Relaxed surfaces of GeGaCu6 (Pmm2)

Miller indices refer to the conventional cell with roughly a = 4.2 Å, b = 5.2 Å, c = 4.5 Å. A slab's termination, or an adsorbate's site, needn't be the most stable one. Unless it was free, the lattice is the bulk crystal's, which may come from another functional.

A (001) slab (12 Cu, 2 Ga and 2 Ge atoms), relaxed in RPBE with the first 8 atoms held:
16
Lattice="4.286 0 0 0 5.3367 0 0 0 21.838" pbc="T T F"
Ge 0 0 5.849
Cu 0 2.668 5.936
Cu 2.143 1.312 6.557
Cu 2.143 4.025 6.557
Cu 0 1.345 8.12
Cu 0 3.991 8.12
Cu 2.143 0 8.897
Ga 2.143 2.668 8.871
Ge 0 0 10.514
Cu 0 2.668 10.465
Cu 2.143 1.342 11.178
Cu 2.143 3.995 11.178
Cu 0 1.351 12.831
Cu 0 3.986 12.831
Cu 2.143 0 13.4
Ga 2.143 2.668 13.464

A (001) slab with H added as an adsorbate (24 Cu, 4 Ga, 4 Ge and 1 H atoms), relaxed in RPBE with the first 16 atoms held:
33
Lattice="4.286 5.3367 0 -4.286 5.3367 0 0 0 21.838" pbc="T T F"
Ga -2.143 2.668 5.861
Ga 2.143 2.668 5.861
Cu -2.143 5.337 5.912
Cu 2.143 5.337 5.912
Cu 0 1.347 6.518
Cu 0 3.99 6.518
Cu 0 6.683 6.518
Cu 0 9.327 6.518
Cu -2.143 4.006 8.12
Cu 2.143 4.006 8.12
Cu -2.143 6.667 8.12
Cu 2.143 6.667 8.12
Ge 0 0 8.884
Cu 0 2.668 8.897
Ge 0 5.337 8.884
Cu 0 8.005 8.897
Ga -2.142 2.668 10.465
Ga 2.14 2.668 10.482
Cu -2.144 5.323 10.529
Cu 2.142 5.351 10.529
Cu -0.005 1.331 11.171
Cu -0.005 4.005 11.171
Cu -0.002 6.671 11.174
Cu -0.002 9.339 11.174
Cu 2.096 4.004 12.825
Cu -2.19 6.669 12.825
Cu -2.165 4.048 12.853
Cu 2.121 6.625 12.853
Cu -0.069 2.668 13.395
Ge 4.262 5.312 13.432
Ge -0.024 5.361 13.432
Cu -0.033 8.005 13.362
H -1.82 2.668 13.841

A (001) slab with H added as an adsorbate (24 Cu, 4 Ga, 4 Ge and 1 H atoms), relaxed in RPBE with the first 16 atoms held:
33
Lattice="4.286 5.3367 0 -4.286 5.3367 0 0 0 21.838" pbc="T T F"
Ge 0 0 5.849
Ge 0 5.337 5.849
Cu 0 2.668 5.936
Cu 0 8.005 5.936
Cu -2.143 4.025 6.557
Cu 2.143 4.025 6.557
Cu -2.143 6.648 6.557
Cu 2.143 6.648 6.557
Cu 0 1.345 8.12
Cu 0 3.991 8.12
Cu 0 6.682 8.12
Cu 0 9.328 8.12
Ga -2.143 2.668 8.871
Ga 2.143 2.668 8.871
Cu -2.143 5.337 8.897
Cu 2.143 5.337 8.897
Cu -0.005 2.65 10.496
Ge -0.006 5.337 10.528
Ge 4.276 5.337 10.5
Cu -0.005 8.023 10.496
Cu -2.15 4 11.151
Cu 2.132 4.002 11.164
Cu -2.15 6.674 11.151
Cu 2.132 6.671 11.164
Cu -0.041 1.362 12.882
Cu -0.063 3.993 12.854
Cu -0.063 6.681 12.854
Cu -0.041 9.311 12.882
Ga 2.1 2.686 13.424
Cu -2.203 5.337 13.406
Cu 2.069 5.337 13.379
Ga 2.1 7.987 13.424
H -3.915 5.337 13.874

A (001) slab with H added as an adsorbate (24 Cu, 4 Ga, 4 Ge and 1 H atoms), relaxed in RPBE with the first 16 atoms held:
33
Lattice="4.286 5.3367 0 -4.286 5.3367 0 0 0 21.838" pbc="T T F"
Ga -2.143 2.668 5.861
Ga 2.143 2.668 5.861
Cu -2.143 5.337 5.912
Cu 2.143 5.337 5.912
Cu 0 1.347 6.518
Cu 0 3.99 6.518
Cu 0 6.683 6.518
Cu 0 9.327 6.518
Cu -2.143 4.006 8.12
Cu 2.143 4.006 8.12
Cu -2.143 6.667 8.12
Cu 2.143 6.667 8.12
Ge 0 0 8.884
Cu 0 2.668 8.897
Ge 0 5.337 8.884
Cu 0 8.005 8.897
Ga -2.143 2.668 10.479
Ga 2.143 2.668 10.461
Cu -2.143 5.347 10.526
Cu 2.143 5.326 10.526
Cu 0 1.333 11.176
Cu 0 4.004 11.176
Cu 0 6.67 11.176
Cu 0 9.34 11.176
Cu -2.143 3.988 12.829
Cu 2.143 4.075 12.835
Cu -2.143 6.598 12.835
Cu 2.143 6.686 12.829
Ge 0 0 13.437
Cu 0.059 2.668 13.384
Ge 0 5.337 13.437
Cu -0.059 8.005 13.384
H 2.143 2.668 13.813

A (001) slab with H added as an adsorbate (24 Cu, 4 Ga, 4 Ge and 1 H atoms), relaxed in RPBE with the first 16 atoms held:
33
Lattice="4.286 5.3367 0 -4.286 5.3367 0 0 0 21.838" pbc="T T F"
Ga -2.143 2.668 5.861
Ga 2.143 2.668 5.861
Cu -2.143 5.337 5.912
Cu 2.143 5.337 5.912
Cu 0 1.347 6.518
Cu 0 3.99 6.518
Cu 0 6.683 6.518
Cu 0 9.327 6.518
Cu -2.143 4.006 8.12
Cu 2.143 4.006 8.12
Cu -2.143 6.667 8.12
Cu 2.143 6.667 8.12
Ge 0 0 8.884
Cu 0 2.668 8.897
Ge 0 5.337 8.884
Cu 0 8.005 8.897
Ga -2.143 2.668 10.503
Ga 2.143 2.668 10.503
Cu -2.143 5.337 10.453
Cu 2.143 5.337 10.453
Cu 0 1.316 11.214
Cu 0 4.018 11.183
Cu 0 6.656 11.183
Cu 0 9.357 11.214
Cu -2.163 4.048 12.795
Cu 2.163 4.048 12.795
Cu -2.163 6.626 12.795
Cu 2.163 6.626 12.795
Cu 0 2.678 13.351
Cu 0 7.995 13.351
Ge 0 5.337 13.45
Ge 0 0 13.678
H 0 0 15.252

A (001) slab with CH3 added as an adsorbate (1 C, 24 Cu, 4 Ga, 4 Ge and 3 H atoms), relaxed in RPBE with the first 16 atoms held:
36
Lattice="4.286 5.3367 0 -4.286 5.3367 0 0 0 21.838" pbc="T T F"
Ga -2.143 2.668 5.861
Ga 2.143 2.668 5.861
Cu -2.143 5.337 5.912
Cu 2.143 5.337 5.912
Cu 0 1.347 6.518
Cu 0 3.99 6.518
Cu 0 6.683 6.518
Cu 0 9.327 6.518
Cu -2.143 4.006 8.12
Cu 2.143 4.006 8.12
Cu -2.143 6.667 8.12
Cu 2.143 6.667 8.12
Ge 0 0 8.884
Cu 0 2.668 8.897
Ge 0 5.337 8.884
Cu 0 8.005 8.897
Ga -2.143 2.668 10.504
Ga 2.143 2.668 10.504
Cu -2.14 5.337 10.459
Cu 2.14 5.337 10.46
Cu 0 1.318 11.177
Cu 0 4.024 11.213
Cu 0 6.65 11.213
Cu 0 9.356 11.177
Cu -2.114 4.05 12.799
Cu 2.114 4.048 12.8
Cu -2.114 6.623 12.799
Cu 2.114 6.625 12.8
Cu 0.002 2.655 13.338
Cu 0.002 8.018 13.338
Ge 4.285 5.337 13.442
Ge -0.003 5.337 13.754
C -0.006 5.337 15.795
H 1.033 5.337 16.144
H -0.525 4.44 16.153
H -0.525 6.233 16.153

A (001) slab with CH3 added as an adsorbate (1 C, 24 Cu, 4 Ga, 4 Ge and 3 H atoms), relaxed in RPBE with the first 16 atoms held:
36
Lattice="4.286 5.3367 0 -4.286 5.3367 0 0 0 21.838" pbc="T T F"
Ge 0 0 5.849
Ge 0 5.337 5.849
Cu 0 2.668 5.936
Cu 0 8.005 5.936
Cu -2.143 4.025 6.557
Cu 2.143 4.025 6.557
Cu -2.143 6.648 6.557
Cu 2.143 6.648 6.557
Cu 0 1.345 8.12
Cu 0 3.991 8.12
Cu 0 6.682 8.12
Cu 0 9.328 8.12
Ga -2.143 2.668 8.871
Ga 2.143 2.668 8.871
Cu -2.143 5.337 8.897
Cu 2.143 5.337 8.897
Cu -0.006 2.667 10.429
Cu 0.006 8.004 10.429
Ge -4.285 5.335 10.506
Ge -0.001 5.335 10.506
Cu 2.143 3.99 11.147
Cu -2.143 6.682 11.148
Cu -2.143 3.953 11.282
Cu 2.143 6.716 11.281
Cu -0.023 1.364 12.796
Cu -0.024 3.967 12.794
Cu 0.022 6.701 12.796
Cu 0.023 9.304 12.795
Cu 2.142 5.285 13.364
Cu -2.144 5.384 13.366
Ga -2.144 8.003 13.448
Ga 2.143 8 13.856
C 2.145 7.999 15.889
H -1.29 3.253 16.25
H 2.231 6.971 16.262
H 1.208 8.442 16.252
